Relaxed structures: Pm-3m NbRh3(111) on P63/mmc Sm(0001)

3 cells of NbRh3(111) on 7 of Sm(0001), with [11-2] along [5-4-10]; the film is strained by +1.6% and +1.6% in the plane and −0.8% along its normal. The learned potential PET-MAD placed the film on the substrate, for up to three pairs of terminations. DFT then relaxed up to 6 Å on each side of the interface, with the rest of the substrate held and the rest of the film rigid, and the same atoms of each slab alone.

The interface (18 Nb, 54 Rh and 28 Sm atoms), relaxed in r2SCAN+rVV10:
100
Lattice="-1.8157 9.4345 0 -7.2627 -6.2897 0 0 0 35.84" pbc="T T F"
Sm -7.261 -4.201 6.912
Sm -5.445 -1.056 6.912
Sm -1.814 -1.056 6.912
Sm -7.261 2.089 6.912
Sm -3.63 2.089 6.912
Sm -5.445 5.234 6.912
Sm -1.814 5.234 6.912
Sm -5.442 -3.144 9.697
Sm -7.257 0.001 9.697
Sm -3.626 0.001 9.697
Sm -9.073 3.146 9.697
Sm -5.442 3.146 9.697
Sm -1.81 3.146 9.697
Sm -3.626 6.291 9.697
Sm -1.799 1.025 12.544
Sm -3.635 4.172 12.545
Sm -7.278 -2.14 12.572
Sm -3.623 -2.102 12.568
Sm -5.435 0.999 12.554
Sm -7.231 4.157 12.567
Sm -1.807 7.32 12.678
Sm -5.429 -3.148 15.341
Sm -7.134 -0.033 15.535
Sm -3.545 -0.015 15.599
Sm -0.041 0.126 15.557
Sm -5.506 3.064 15.608
Sm -1.81 3.208 15.598
Sm -3.694 6.158 15.574
Rh -1.757 0.022 17.898
Rh -6.306 1.589 17.9
Rh -2.639 4.748 17.898
Rh -7.213 -1.088 17.975
Rh -4.536 -0.533 17.985
Rh -0.783 2.606 17.967
Rh -8.023 3.709 17.955
Rh -5.372 4.283 17.965
Rh -4.527 6.901 17.976
Nb -1.764 7.36 18.118
Nb -3.577 2.12 18.179
Nb -5.388 -3.12 18.266
Nb -6.007 0.042 20.098
Nb -0.548 1.052 20.087
Nb -4.154 5.273 20.092
Rh -6.933 -2.586 20.25
Rh -3.273 0.541 20.199
Rh -7.806 2.12 20.179
Rh -5.095 2.653 20.192
Rh -2.356 3.178 20.191
Rh -6.896 4.715 20.245
Rh -1.464 5.789 20.183
Rh -3.268 7.903 20.187
Rh -4.155 -2.051 20.252
Rh -6.61 -4.169 22.41
Rh -5.701 -1.538 22.412
Rh -7.515 0.551 22.397
Rh -4.792 1.078 22.398
Rh -2.067 1.602 22.396
Rh -3.883 3.696 22.395
Rh -5.695 5.79 22.413
Rh -2.98 6.317 22.395
Rh -2.064 8.943 22.395
Nb -2.967 -1.015 22.46
Nb -6.605 3.165 22.46
Nb -1.166 4.225 22.458
Nb -5.395 -3.116 24.596
Rh -7.211 -1.02 24.596
Rh -4.487 -0.496 24.596
Rh -1.764 0.029 24.596
Rh -6.303 1.601 24.596
Nb -3.579 2.125 24.596
Rh -0.856 2.649 24.596
Rh -8.119 3.698 24.596
Rh -5.395 4.222 24.596
Rh -2.672 4.746 24.596
Rh -4.487 6.842 24.596
Nb -1.764 7.366 24.596
Rh -6.908 -2.596 26.8
Rh -4.191 -2.069 26.801
Rh -3.278 0.557 26.801
Rh -7.823 2.124 26.801
Rh -5.092 2.645 26.8
Rh -2.376 3.172 26.801
Rh -6.909 4.75 26.801
Rh -1.462 5.799 26.801
Rh -3.276 7.886 26.8
Nb -6.009 0.03 26.899
Nb -0.562 1.078 26.899
Nb -4.194 5.271 26.899
Nb -2.971 -1.024 28.872
Nb -6.602 3.17 28.872
Nb -1.155 4.218 28.872
Rh -6.626 -4.188 28.98
Rh -5.713 -1.516 28.978
Rh -7.49 0.551 28.98
Rh -4.811 1.054 28.98
Rh -2.043 1.599 28.98
Rh -3.898 3.725 28.978
Rh -5.675 5.792 28.98
Rh -2.995 6.295 28.98
Rh -2.082 8.966 28.978

The strained slab of Pm-3m NbRh3(111) alone (18 Nb and 54 Rh atoms), relaxed in r2SCAN+rVV10:
72
Lattice="-1.8157 9.4345 0 -7.2627 -6.2897 0 0 0 24" pbc="T T F"
Rh -7.19 -1.013 6.528
Rh -4.493 -0.495 6.537
Rh -1.743 0.035 6.528
Rh -6.289 1.584 6.528
Rh -0.843 2.632 6.528
Rh -8.124 3.699 6.537
Rh -5.374 4.228 6.528
Rh -2.677 4.747 6.537
Rh -4.474 6.825 6.528
Nb -5.386 -3.118 6.642
Nb -3.57 2.123 6.642
Nb -1.754 7.365 6.641
Nb -5.986 0.024 8.582
Nb -0.539 1.072 8.582
Nb -4.17 5.265 8.582
Rh -6.887 -2.599 8.695
Rh -4.179 -2.075 8.698
Rh -3.269 0.556 8.698
Rh -7.811 2.119 8.698
Rh -5.072 2.643 8.696
Rh -2.364 3.167 8.698
Rh -6.9 4.749 8.698
Rh -1.453 5.797 8.698
Rh -3.256 7.884 8.695
Rh -6.604 -4.166 10.898
Rh -5.696 -1.543 10.898
Nb -2.965 -1.023 10.938
Rh -7.506 0.551 10.897
Rh -4.788 1.076 10.898
Rh -2.059 1.599 10.897
Nb -6.597 3.171 10.938
Rh -3.88 3.698 10.898
Nb -1.15 4.219 10.938
Rh -5.691 5.792 10.897
Rh -2.973 6.317 10.898
Rh -2.065 8.94 10.898
Nb -5.389 -3.118 13.09
Rh -7.204 -1.021 13.09
Rh -4.481 -0.497 13.09
Rh -1.757 0.027 13.09
Rh -6.296 1.599 13.09
Nb -3.573 2.123 13.09
Rh -0.85 2.648 13.09
Rh -8.112 3.696 13.09
Rh -5.389 4.22 13.09
Rh -2.665 4.744 13.09
Rh -4.481 6.841 13.09
Nb -1.757 7.365 13.09
Rh -6.901 -2.598 15.294
Rh -4.185 -2.071 15.294
Rh -3.271 0.556 15.294
Rh -7.816 2.123 15.294
Rh -5.086 2.643 15.294
Rh -2.369 3.171 15.294
Rh -6.903 4.749 15.294
Rh -1.456 5.797 15.294
Rh -3.27 7.885 15.294
Nb -6.003 0.028 15.393
Nb -0.556 1.076 15.393
Nb -4.187 5.269 15.393
Nb -2.964 -1.025 17.365
Nb -6.596 3.168 17.365
Nb -1.149 4.216 17.365
Rh -6.62 -4.189 17.473
Rh -5.707 -1.518 17.471
Rh -7.484 0.549 17.474
Rh -4.804 1.052 17.473
Rh -2.037 1.597 17.474
Rh -3.891 3.723 17.471
Rh -5.668 5.79 17.474
Rh -2.989 6.293 17.473
Rh -2.075 8.965 17.471
